Relaxed structures from a DFT study of interstitial H at the prismatic stacking fault on (11-20) in GaN (P63mc)

They can include metastable forms and reference structures, such as a clean host or a free molecule. Learned potentials proposed many of the starting structures, and made any amorphous part.

A guest at one site (Ga120HN120, charge +1), relaxed in r2SCAN:
241
Lattice="10.3685 0 0 0 11.0286 0 -2.5921 0 24.0629" pbc="T T T"
Ga 0.003 0.922 0.733
N 3.234 0.923 0.738
Ga 5.188 0.923 0.732
N 8.419 0.923 0.735
N 0.642 4.599 0.734
Ga 2.595 4.6 0.73
N 5.827 4.6 0.733
Ga 7.78 4.6 0.731
Ga 0.003 6.436 0.731
N 3.234 6.438 0.735
Ga 5.188 6.437 0.731
N 8.418 6.437 0.735
N 0.642 10.113 0.738
Ga 2.595 10.114 0.737
N 5.826 10.114 0.737
Ga 7.779 10.114 0.733
N 0.642 1.841 2.33
Ga 2.595 1.844 2.324
N 5.826 1.843 2.328
Ga 7.779 1.844 2.321
Ga 0.002 3.679 2.321
N 3.234 3.681 2.326
Ga 5.187 3.681 2.32
N 8.418 3.681 2.326
N 0.641 7.356 2.326
Ga 2.594 7.359 2.319
N 5.825 7.358 2.326
Ga 7.778 7.358 2.321
Ga 0.002 9.194 2.324
N 3.232 9.197 2.337
Ga 5.186 9.195 2.324
N 8.417 9.196 2.329
Ga 0 0.921 3.913
N 3.234 0.925 3.924
Ga 5.187 0.924 3.913
N 8.416 0.925 3.919
N 0.641 4.598 3.918
Ga 2.593 4.603 3.908
N 5.825 4.602 3.916
Ga 7.778 4.602 3.91
Ga -0.001 6.435 3.909
N 3.232 6.443 3.917
Ga 5.186 6.44 3.91
N 8.416 6.44 3.918
N 0.639 10.112 3.924
Ga 2.592 10.118 3.923
N 5.822 10.115 3.923
Ga 7.775 10.116 3.913
N 0.643 1.835 5.516
Ga 2.595 1.844 5.503
N 5.823 1.842 5.514
Ga 7.777 1.846 5.502
Ga 0 3.673 5.5
N 3.234 3.681 5.507
Ga 5.188 3.682 5.5
N 8.417 3.682 5.509
N 0.635 7.354 5.511
Ga 2.587 7.372 5.491
N 5.821 7.364 5.508
Ga 7.774 7.363 5.5
Ga -0.005 9.191 5.505
N 3.223 9.212 5.54
Ga 5.178 9.199 5.508
N 8.411 9.201 5.515
Ga -0.004 0.909 7.091
N 3.232 0.941 7.129
Ga 5.188 0.922 7.098
N 8.419 0.929 7.098
N 0.638 4.584 7.1
Ga 2.585 4.623 7.066
N 5.827 4.604 7.093
Ga 7.776 4.611 7.087
Ga -0.015 6.416 7.081
N 3.238 6.447 7.075
Ga 5.19 6.436 7.084
N 8.407 6.447 7.1
N 0.628 10.102 7.117
Ga 2.571 10.136 7.125
N 5.806 10.112 7.112
Ga 7.761 10.127 7.09
Ga 2.584 1.95 8.65
Ga 2.585 7.327 8.645
N 0.656 1.827 8.698
N 5.865 1.87 8.67
Ga 7.808 1.868 8.685
Ga 0 3.667 8.7
N 3.247 3.743 8.674
Ga 5.196 3.69 8.684
N 8.431 3.694 8.685
N 0.643 7.337 8.674
N 5.818 7.362 8.689
Ga 7.763 7.367 8.694
Ga -0.038 9.149 8.673
N 3.219 9.194 8.735
Ga 5.181 9.187 8.707
N 8.401 9.195 8.68
H 3.302 0.229 9.853
Ga 2.592 4.612 10.248
Ga 7.781 4.59 10.247
Ga -0.004 6.448 10.247
N 5.834 10.1 10.242
Ga 7.784 10.095 10.247
Ga 0.02 0.917 10.252
Ga 5.329 1.021 10.274
N 8.447 0.967 10.25
N 3.349 1.165 10.264
N 0.657 4.544 10.253
N 5.835 4.554 10.251
N 3.232 6.548 10.268
Ga 5.186 6.464 10.255
N 8.426 6.499 10.252
N 0.606 9.954 10.293
Ga 2.429 9.532 10.428
N 0.658 0.949 12.088
Ga 2.587 0.883 12.081
Ga 7.805 0.933 12.118
N 5.862 0.978 12.12
N 3.25 4.542 12.087
N 8.428 4.542 12.095
Ga -0.001 4.583 12.103
Ga 5.195 4.591 12.105
Ga 2.586 6.432 12.131
N 0.648 6.497 12.098
N 5.836 6.5 12.099
Ga 7.779 6.453 12.106
N 3.24 10.014 12.069
Ga -0.046 10.089 12.145
Ga 5.212 10.098 12.088
N 8.402 10.051 12.107
N 3.237 1.804 13.628
Ga 2.595 3.643 13.64
N 8.437 1.837 13.668
Ga 0.01 1.856 13.653
Ga 5.185 1.863 13.664
N 0.653 3.678 13.655
N 5.831 3.684 13.662
Ga 7.778 3.661 13.654
N 3.236 7.348 13.672
Ga -0.008 7.365 13.663
Ga 5.182 7.371 13.66
N 8.418 7.35 13.668
N 0.645 9.193 13.676
Ga 2.585 9.163 13.691
N 5.815 9.202 13.66
Ga 7.76 9.168 13.67
N 0.64 0.926 15.243
N 5.823 0.931 15.247
N 3.23 4.576 15.234
N 8.416 4.586 15.244
N 0.637 6.437 15.248
N 5.821 6.443 15.247
N 3.231 10.105 15.248
N 8.41 10.103 15.249
Ga 2.588 0.91 15.252
Ga 7.775 0.911 15.261
Ga -0.002 4.602 15.255
Ga 5.182 4.608 15.257
Ga 2.587 6.412 15.264
Ga 7.772 6.42 15.261
Ga -0.008 10.122 15.27
Ga 5.182 10.126 15.261
Ga 0.002 1.842 16.844
N 3.233 1.834 16.83
Ga 5.187 1.844 16.846
N 8.417 1.836 16.838
N 0.641 3.679 16.835
Ga 2.593 3.672 16.84
N 5.825 3.681 16.836
Ga 7.779 3.675 16.844
N 3.231 7.347 16.836
N 8.415 7.35 16.838
Ga 0 7.353 16.846
Ga 5.185 7.356 16.846
N 0.64 9.192 16.841
Ga 2.592 9.185 16.85
N 5.823 9.195 16.836
Ga 7.776 9.187 16.849
N 0.642 0.921 18.429
Ga 2.594 0.919 18.432
N 5.826 0.922 18.431
Ga 7.779 0.919 18.437
N -1.951 4.595 18.43
Ga 0.002 4.597 18.434
N 3.233 4.594 18.426
Ga 5.187 4.599 18.435
N 0.641 6.435 18.431
Ga 2.594 6.431 18.437
N 5.825 6.436 18.431
Ga 7.778 6.433 18.437
N -1.951 10.11 18.432
Ga 0.002 10.112 18.439
N 3.234 10.109 18.43
Ga 5.187 10.113 18.436
N -1.95 1.84 20.023
Ga 0.004 1.841 20.025
N 3.234 1.839 20.019
Ga 5.188 1.841 20.025
N 0.642 3.678 20.021
Ga 2.595 3.677 20.023
N 5.827 3.679 20.021
Ga 7.78 3.677 20.025
N -1.95 7.354 20.022
Ga 0.003 7.355 20.026
N 3.234 7.354 20.022
Ga 5.187 7.355 20.026
N 0.642 9.192 20.025
Ga 2.595 9.191 20.027
N 5.826 9.193 20.023
Ga 7.779 9.191 20.028
N 0.643 0.922 21.615
Ga 2.596 0.921 21.614
N 5.827 0.922 21.614
Ga 7.78 0.921 21.616
N -1.949 4.598 21.614
Ga 0.004 4.598 21.614
N 3.235 4.597 21.612
Ga 5.188 4.598 21.614
N 0.643 6.436 21.615
Ga 2.596 6.435 21.615
N 5.827 6.436 21.614
Ga 7.78 6.435 21.616
N -1.949 10.112 21.616
Ga 0.004 10.113 21.618
N 3.235 10.112 21.615
Ga 5.188 10.113 21.616
N -1.949 1.841 23.207
Ga 0.004 1.842 23.206
N 3.235 1.841 23.205
Ga 5.188 1.842 23.205
N 0.643 3.679 23.205
Ga 2.596 3.679 23.204
N 5.827 3.679 23.205
Ga 7.78 3.679 23.205
N -1.949 7.356 23.206
Ga 0.003 7.356 23.205
N 3.235 7.356 23.205
Ga 5.188 7.356 23.205
N 0.642 9.194 23.21
Ga 2.596 9.194 23.206
N 5.827 9.194 23.207
Ga 7.78 9.193 23.207

A guest at one site (Ga120HN120, charge +1), relaxed in r2SCAN:
241
Lattice="10.3685 0 0 0 11.0286 0 -2.5921 0 24.0629" pbc="T T T"
Ga -0.004 0.913 0.727
N 3.227 0.914 0.733
Ga 5.18 0.913 0.726
N 8.412 0.914 0.729
N 0.635 4.59 0.727
Ga 2.588 4.59 0.723
N 5.819 4.59 0.726
Ga 7.772 4.591 0.723
Ga -0.005 6.427 0.724
N 3.227 6.428 0.727
Ga 5.18 6.428 0.723
N 8.411 6.428 0.727
N 0.635 10.104 0.729
Ga 2.588 10.105 0.728
N 5.819 10.105 0.728
Ga 7.772 10.105 0.725
N 0.635 1.832 2.324
Ga 2.587 1.834 2.32
N 5.818 1.833 2.322
Ga 7.772 1.834 2.315
Ga -0.005 3.67 2.313
N 3.227 3.671 2.318
Ga 5.18 3.671 2.312
N 8.411 3.671 2.319
N 0.634 7.347 2.319
Ga 2.586 7.349 2.312
N 5.818 7.348 2.318
Ga 7.771 7.349 2.313
Ga -0.006 9.185 2.315
N 3.225 9.188 2.326
Ga 5.179 9.186 2.315
N 8.41 9.186 2.321
Ga -0.006 0.912 3.908
N 3.225 0.917 3.923
Ga 5.179 0.914 3.907
N 8.41 0.916 3.913
N 0.633 4.589 3.91
Ga 2.586 4.593 3.9
N 5.817 4.591 3.908
Ga 7.771 4.593 3.903
Ga -0.008 6.426 3.902
N 3.224 6.432 3.909
Ga 5.178 6.429 3.902
N 8.409 6.43 3.91
N 0.632 10.103 3.914
Ga 2.584 10.109 3.911
N 5.815 10.105 3.913
Ga 7.769 10.107 3.904
N 0.636 1.828 5.512
Ga 2.587 1.838 5.504
N 5.815 1.831 5.508
Ga 7.77 1.837 5.496
Ga -0.008 3.666 5.493
N 3.226 3.673 5.499
Ga 5.18 3.671 5.492
N 8.409 3.673 5.502
N 0.629 7.345 5.503
Ga 2.58 7.36 5.485
N 5.814 7.351 5.5
Ga 7.767 7.352 5.493
Ga -0.012 9.182 5.494
N 3.218 9.199 5.523
Ga 5.174 9.187 5.496
N 8.405 9.191 5.506
Ga -0.013 0.901 7.086
N 3.227 0.924 7.131
Ga 5.183 0.908 7.09
N 8.409 0.921 7.095
N 0.629 4.579 7.091
Ga 2.578 4.612 7.061
N 5.819 4.591 7.085
Ga 7.769 4.602 7.08
Ga -0.02 6.412 7.076
N 3.227 6.443 7.076
Ga 5.179 6.424 7.077
N 8.401 6.439 7.093
N 0.622 10.095 7.102
Ga 2.566 10.124 7.1
N 5.806 10.099 7.098
Ga 7.759 10.117 7.08
Ga 2.576 7.338 8.65
N 0.65 1.814 8.694
N 5.841 1.844 8.671
Ga 2.579 1.89 8.669
Ga 7.787 1.856 8.682
Ga -0.007 3.656 8.687
N 3.23 3.713 8.657
Ga 5.183 3.672 8.672
N 8.422 3.679 8.676
N 0.635 7.339 8.671
N 5.813 7.35 8.678
Ga 7.759 7.36 8.686
Ga -0.037 9.153 8.667
N 3.223 9.2 8.705
Ga 5.178 9.174 8.687
N 8.398 9.189 8.676
N 8.43 0.963 10.247
N 0.642 4.541 10.239
N 5.826 4.538 10.24
Ga 2.572 4.628 10.212
Ga 7.772 4.577 10.238
Ga -0.016 6.444 10.238
Ga 5.181 6.448 10.241
N 8.415 6.488 10.244
N 5.813 10.076 10.235
Ga 7.772 10.091 10.238
Ga 0.001 0.924 10.252
Ga 5.285 0.965 10.262
N 3.23 6.529 10.251
N 0.621 9.994 10.266
N 3.367 1.441 10.429
Ga 2.475 9.698 10.35
H 3.531 2.415 10.706
N 3.237 10.04 12.042
N 0.635 0.941 12.096
Ga 2.558 0.874 12.133
Ga 7.794 0.922 12.114
N 5.858 0.958 12.116
N 3.239 4.521 12.065
N 8.42 4.531 12.086
Ga -0.008 4.574 12.094
Ga 5.187 4.582 12.096
Ga 2.58 6.426 12.111
Ga 7.772 6.441 12.097
N 0.642 6.486 12.087
N 5.828 6.488 12.088
N 8.399 10.035 12.091
Ga -0.046 10.079 12.125
Ga 5.207 10.093 12.092
Ga 2.586 3.64 13.636
N 0.643 3.671 13.648
Ga 7.768 3.651 13.646
Ga 5.175 7.359 13.65
N 3.229 1.804 13.659
Ga 5.178 1.848 13.659
N 8.424 1.828 13.665
Ga -0.006 1.851 13.658
N 5.821 3.672 13.653
N 3.229 7.344 13.652
N 8.411 7.339 13.658
Ga -0.014 7.356 13.651
N 0.639 9.185 13.66
Ga 2.577 9.158 13.662
N 5.809 9.188 13.654
Ga 7.756 9.157 13.658
N 0.63 0.917 15.242
N 5.815 0.919 15.245
Ga -0.011 4.595 15.247
N 3.222 4.574 15.226
Ga 5.173 4.598 15.249
N 8.407 4.578 15.237
N 0.63 6.431 15.238
N 5.813 6.433 15.238
N 3.221 10.094 15.23
N 8.403 10.092 15.238
Ga 2.58 0.902 15.264
Ga 7.766 0.9 15.256
Ga 2.579 6.409 15.251
Ga 7.764 6.411 15.252
Ga -0.015 10.113 15.258
Ga 5.174 10.116 15.255
Ga -0.008 1.834 16.841
N 3.226 1.828 16.835
Ga 5.179 1.835 16.842
N 8.409 1.827 16.833
N 0.633 3.671 16.827
Ga 2.586 3.666 16.833
N 5.816 3.672 16.829
Ga 7.77 3.666 16.836
Ga -0.008 7.345 16.837
N 3.224 7.34 16.826
Ga 5.177 7.346 16.837
N 8.408 7.341 16.829
N 0.632 9.184 16.831
Ga 2.584 9.177 16.837
N 5.815 9.185 16.829
Ga 7.769 9.178 16.839
N 0.633 0.912 18.425
Ga 2.586 0.91 18.432
N 5.818 0.912 18.426
Ga 7.771 0.91 18.431
N -1.959 4.586 18.422
Ga -0.006 4.589 18.427
N 3.226 4.587 18.419
Ga 5.179 4.59 18.427
N 0.633 6.427 18.423
Ga 2.586 6.424 18.427
N 5.818 6.427 18.423
Ga 7.771 6.424 18.428
N -1.959 10.1 18.423
Ga -0.006 10.103 18.43
N 3.225 10.1 18.419
Ga 5.179 10.104 18.429
N -1.957 1.831 20.017
Ga -0.005 1.832 20.02
N 3.227 1.831 20.016
Ga 5.18 1.832 20.02
N 0.635 3.669 20.014
Ga 2.588 3.669 20.016
N 5.819 3.67 20.014
Ga 7.772 3.668 20.018
N -1.958 7.345 20.014
Ga -0.005 7.346 20.018
N 3.227 7.345 20.013
Ga 5.18 7.346 20.018
N 0.635 9.184 20.016
Ga 2.588 9.183 20.017
N 5.819 9.184 20.015
Ga 7.772 9.182 20.019
N 0.635 0.913 21.61
Ga 2.588 0.912 21.61
N 5.82 0.913 21.609
Ga 7.773 0.912 21.61
N -1.957 4.589 21.606
Ga -0.004 4.589 21.607
N 3.227 4.589 21.605
Ga 5.18 4.59 21.607
N 0.635 6.427 21.607
Ga 2.588 6.426 21.607
N 5.819 6.427 21.606
Ga 7.772 6.426 21.608
N -1.957 10.103 21.608
Ga -0.004 10.104 21.61
N 3.227 10.103 21.606
Ga 5.18 10.104 21.608
N -1.957 1.832 23.201
Ga -0.004 1.833 23.2
N 3.227 1.832 23.2
Ga 5.181 1.833 23.199
N 0.635 3.67 23.198
Ga 2.588 3.67 23.196
N 5.82 3.67 23.198
Ga 7.773 3.67 23.197
N -1.957 7.347 23.198
Ga -0.004 7.347 23.197
N 3.227 7.347 23.197
Ga 5.18 7.347 23.197
N 0.635 9.185 23.202
Ga 2.588 9.184 23.198
N 5.82 9.185 23.199
Ga 7.773 9.184 23.199
